Relaxed structures: P63/mmc InGaO3(10-12) on Fm-3m PbTe(100)

2 cells of InGaO3(10-12) on 4 of PbTe(100), with [1-210] along [001]; the film is strained by −2.0% and −2.4% in the plane and +2.0% along its normal. The learned potential PET-MAD placed the film on the substrate, for up to three pairs of terminations. DFT then relaxed up to 6 Å on each side of the interface, with the rest of the substrate held and the rest of the film rigid, and the same atoms of each slab alone.

The interface (28 Ga, 28 In, 84 O, 28 Pb and 28 Te atoms), relaxed in r2SCAN+rVV10:
196
Lattice="4.6017 4.6017 0 -9.2034 9.2034 0 0 0 53.76" pbc="T T F"
Te 2.296 2.303 6.678
Te -2.306 6.905 6.678
Te 2.296 6.905 6.678
Te -2.306 11.506 6.678
Pb -0.006 0.011 6.828
Pb -4.607 4.613 6.828
Pb -0.006 4.613 6.828
Pb -4.607 9.214 6.828
Pb -2.298 2.302 9.8
Pb -6.9 6.903 9.8
Pb -2.298 6.903 9.8
Pb -6.9 11.505 9.8
Te 0 4.597 9.899
Te -4.602 9.199 9.899
Te 0 9.199 9.899
Te -4.602 13.801 9.899
Pb 0 0 13.193
Te -2.301 2.301 13.193
Te 2.301 2.301 13.193
Pb -4.602 4.602 13.193
Pb 0 4.602 13.193
Te -6.902 6.903 13.193
Te -2.301 6.902 13.193
Pb -4.602 9.203 13.193
Te 0 0 16.447
Pb -2.301 2.301 16.447
Pb 2.301 2.301 16.447
Te -4.602 4.602 16.447
Te 0 4.602 16.447
Pb -6.902 6.903 16.447
Pb -2.301 6.902 16.447
Te -4.602 9.203 16.447
Pb 0 0 19.701
Te -2.301 2.301 19.701
Te 2.301 2.301 19.701
Pb -4.602 4.602 19.701
Pb 0 4.602 19.701
Te -6.902 6.903 19.701
Te -2.301 6.902 19.701
Pb -4.602 9.203 19.701
Pb -2.376 6.957 22.821
Te -0.007 0.017 22.905
Te -0.064 4.602 22.964
Pb -6.911 7.014 23.024
Te -4.575 9.226 22.952
Te -0.015 9.187 23.047
Pb -6.869 11.497 22.98
Pb 2.327 6.826 23.111
Pb 0.036 4.525 26.032
Te 2.211 2.297 26.056
Pb -0.063 9.092 26.106
Te -2.327 11.464 26.067
Te 2.218 6.823 26.249
Pb -4.673 13.504 26.434
Te -2.317 6.579 26.751
Pb -5.034 9.158 26.767
O -6.258 9.98 28.659
O -4.497 12.874 28.686
O -4.273 7.973 28.926
O -2.038 10.319 28.931
O -1.995 3.475 29.441
In -1.89 5.63 29.421
O 0.291 5.722 29.393
Ga -5.205 6.572 29.606
Ga -2.858 8.877 29.628
In -5.328 11.371 29.847
In -7.59 9.016 29.894
In 0.575 7.755 30.013
O -3.944 5.322 30.206
O -1.591 7.656 30.257
Ga 1.281 4.728 30.549
Ga -0.991 2.452 30.561
O 0.235 1.172 31.029
O 2.552 3.497 31.017
O -5.902 7.328 31.216
O -3.588 9.584 31.238
O -3.929 12.228 31.308
O 2.131 6.2 31.375
O -6.258 9.999 31.376
O -0.055 3.796 31.466
O -1.887 5.604 32.115
Ga -5.029 8.747 32.143
Ga -2.7 11.009 32.134
O 0.409 7.916 32.171
In 1.7 2.023 32.527
In 4.069 4.254 32.528
In -3.953 5.404 32.548
In -1.69 7.676 32.55
O -3.794 7.501 32.973
O -1.463 9.792 32.959
Ga -0.736 4.458 33.097
Ga 1.593 6.73 33.123
O 0.511 3.204 33.91
O 2.837 5.48 33.851
O -5.557 9.276 33.91
O -8.253 9.676 33.871
O -3.266 11.585 33.881
O -5.957 11.974 33.871
O -2.15 3.563 33.965
O 0.157 5.872 33.964
O -3.931 5.356 34.786
O -1.63 7.656 34.786
Ga -7.027 8.447 34.768
Ga -4.726 10.748 34.768
In -0.272 1.687 35.219
In 2.029 3.988 35.219
In -3.725 7.439 35.219
In -1.424 9.74 35.219
Ga -2.719 4.135 35.669
Ga -0.418 6.435 35.669
O -5.818 7.222 35.655
O -3.517 9.523 35.655
O -1.494 2.9 36.515
O 0.807 5.201 36.515
O -7.591 9.011 36.513
O -5.29 11.312 36.513
O 1.244 2.484 36.569
O 3.545 4.785 36.569
O -1.861 5.579 36.571
O 0.44 7.88 36.571
O -3.638 7.363 37.434
O -1.337 9.664 37.434
Ga -6.733 10.454 37.416
Ga -4.432 12.755 37.416
In 0.022 3.694 37.866
In 2.323 5.995 37.866
In -5.732 7.146 37.867
In -3.431 9.447 37.867
Ga -2.425 6.142 38.317
Ga -0.124 8.443 38.317
O -5.525 9.229 38.303
O -3.224 11.53 38.303
O -0.763 2.191 39.217
O 1.538 4.491 39.217
O -1.201 4.907 39.163
O -3.869 5.286 39.219
O 1.1 7.208 39.163
O -1.568 7.586 39.219
O -7.297 11.018 39.161
O -4.996 13.319 39.161
Ga 0.463 0.957 40.063
Ga 2.764 3.258 40.063
O -5.645 7.069 40.081
O -3.344 9.37 40.081
In -1.985 3.4 40.514
In 0.315 5.701 40.514
In -5.439 9.153 40.515
In -3.138 11.454 40.515
Ga -4.433 5.848 40.964
Ga -2.132 8.149 40.964
O -7.532 8.936 40.95
O -5.231 11.237 40.95
O -0.121 1.54 41.758
O 2.18 3.84 41.758
O -3.204 4.621 41.829
O -0.903 6.922 41.829
O -0.495 4.213 41.886
O 1.806 6.514 41.886
O -3.564 7.282 41.875
O -1.263 9.582 41.875
Ga 0.761 2.958 42.598
Ga 3.061 5.259 42.598
O -5.354 9.069 42.702
O -3.054 11.37 42.702
In -1.768 5.486 43.178
In 0.533 7.787 43.178
In -7.407 8.821 43.183
In -5.106 11.122 43.183
O -7.224 10.941 43.515
O -4.923 13.241 43.515
Ga -4.14 7.858 43.645
Ga -1.84 10.159 43.645
O 0.291 3.43 44.381
O 2.592 5.731 44.381
O -2.938 6.66 44.497
O -5.685 7.102 44.461
O -0.637 8.961 44.497
O -3.384 9.403 44.461
O -2.451 3.869 44.552
O -0.15 6.17 44.552
Ga -1.25 2.671 45.178
Ga 1.05 4.971 45.178
O -7.571 8.989 45.522
O -5.271 11.29 45.522
In 1.781 1.939 45.679
In 4.082 4.24 45.679
In -3.689 5.106 46.021
In -1.389 7.407 46.021
Ga -6.287 7.706 46.178
Ga -3.986 10.007 46.178
O -0.243 1.664 46.345
O 2.058 3.965 46.345
O -4.91 8.63 46.868
O -2.61 10.931 46.868
O -2.168 5.885 47.059
O 0.133 8.186 47.059

The strained slab of P63/mmc InGaO3(10-12) alone (28 Ga, 28 In and 84 O atoms), relaxed in r2SCAN+rVV10:
140
Lattice="4.6017 4.6017 0 -9.2034 9.2034 0 0 0 32" pbc="T T F"
O -6.857 10.571 6.768
O -4.222 7.934 7.003
O -1.986 10.3 7.034
O -4.995 13.312 7.027
O -2.032 3.442 7.555
O 0.27 5.745 7.555
Ga -5.188 6.601 7.707
Ga -2.889 8.9 7.707
In -7.852 9.253 7.881
In -5.538 11.567 7.881
In -1.76 5.473 8.206
In 0.543 7.771 8.206
O -3.917 5.32 8.373
O -1.607 7.63 8.373
Ga -1.033 2.432 8.717
Ga 1.28 4.745 8.717
O 0.184 1.271 9.379
O 2.441 3.528 9.379
O -5.799 7.217 9.418
O -3.505 9.512 9.419
O -6.254 9.967 9.432
O -3.94 12.254 9.38
O -0.27 3.982 9.513
O 2.044 6.27 9.526
Ga -5.051 8.763 10.24
Ga -2.741 11.055 10.231
O -1.962 5.675 10.374
O 0.344 7.971 10.374
In 1.787 1.925 10.745
In 4.084 4.23 10.708
In -4.078 5.49 10.713
In -1.778 7.791 10.713
O -3.838 7.551 11.191
O -1.534 9.849 11.187
Ga -0.742 4.453 11.289
Ga 1.558 6.755 11.296
O 0.509 3.201 12.023
O 2.811 5.5 12.014
O -5.62 9.332 12.029
O -3.315 11.629 12.011
O -2.162 3.574 12.137
O 0.137 5.873 12.137
O -8.286 9.679 12.078
O -5.968 11.998 12.078
Ga -7.052 8.465 12.932
Ga -4.751 10.766 12.932
O -3.956 5.374 12.95
O -1.655 7.675 12.95
In -0.297 1.705 13.383
In 2.004 4.006 13.383
In -3.75 7.458 13.384
In -1.449 9.759 13.384
Ga -2.744 4.153 13.834
Ga -0.443 6.454 13.834
O -5.843 7.241 13.819
O -3.542 9.542 13.819
O 1.219 2.503 14.733
O -1.519 2.919 14.68
O 3.52 4.803 14.733
O 0.782 5.219 14.68
O -1.886 5.598 14.735
O 0.415 7.899 14.735
O -7.616 9.03 14.678
O -5.315 11.331 14.678
O -3.663 7.381 15.598
O -1.362 9.682 15.598
Ga -6.758 10.473 15.58
Ga -4.457 12.773 15.58
In -0.003 3.713 16.031
In 2.298 6.013 16.031
In -5.757 7.165 16.031
In -3.456 9.465 16.031
Ga -2.45 6.16 16.481
Ga -0.149 8.461 16.481
O -5.55 9.248 16.467
O -3.249 11.549 16.467
O -1.226 4.926 17.327
O 1.075 7.227 17.327
O -7.322 11.037 17.325
O -5.021 13.338 17.325
O -0.788 2.209 17.381
O 1.513 4.51 17.381
O -3.893 5.304 17.383
O -1.593 7.605 17.383
Ga 0.438 0.976 18.227
Ga 2.739 3.276 18.227
O -5.67 7.088 18.246
O -3.369 9.389 18.246
In -2.01 3.419 18.678
In 0.29 5.72 18.678
In -5.464 9.172 18.679
In -3.163 11.473 18.679
Ga -4.458 5.867 19.129
Ga -2.157 8.168 19.129
O -7.557 8.954 19.115
O -5.256 11.255 19.115
O -0.146 1.558 19.922
O 2.155 3.859 19.922
O -3.229 4.64 19.993
O -0.928 6.941 19.993
O -3.589 7.3 20.04
O -1.288 9.601 20.04
O -0.52 4.231 20.05
O 1.781 6.532 20.05
Ga 0.736 2.977 20.762
Ga 3.036 5.278 20.762
O -5.379 9.087 20.866
O -3.078 11.388 20.866
In -1.793 5.505 21.343
In 0.508 7.805 21.343
In -7.432 8.839 21.347
In -5.131 11.14 21.347
O -7.249 10.959 21.68
O -4.948 13.26 21.68
Ga -4.165 7.877 21.809
Ga -1.865 10.177 21.809
O 0.266 3.449 22.545
O 2.567 5.75 22.545
O -5.71 7.12 22.625
O -3.409 9.421 22.625
O -2.476 3.887 22.716
O -0.175 6.188 22.716
O -2.963 6.678 22.661
O -0.662 8.979 22.661
Ga -1.275 2.689 23.343
Ga 1.025 4.99 23.343
O -7.596 9.008 23.686
O -5.296 11.309 23.686
In 1.756 1.958 23.843
In 4.057 4.259 23.843
In -3.714 5.125 24.186
In -1.414 7.426 24.186
Ga -6.312 7.725 24.342
Ga -4.011 10.025 24.342
O -0.268 1.683 24.509
O 2.033 3.984 24.509
O -4.935 8.649 25.033
O -2.635 10.949 25.033
O -2.193 5.904 25.223
O 0.108 8.204 25.223
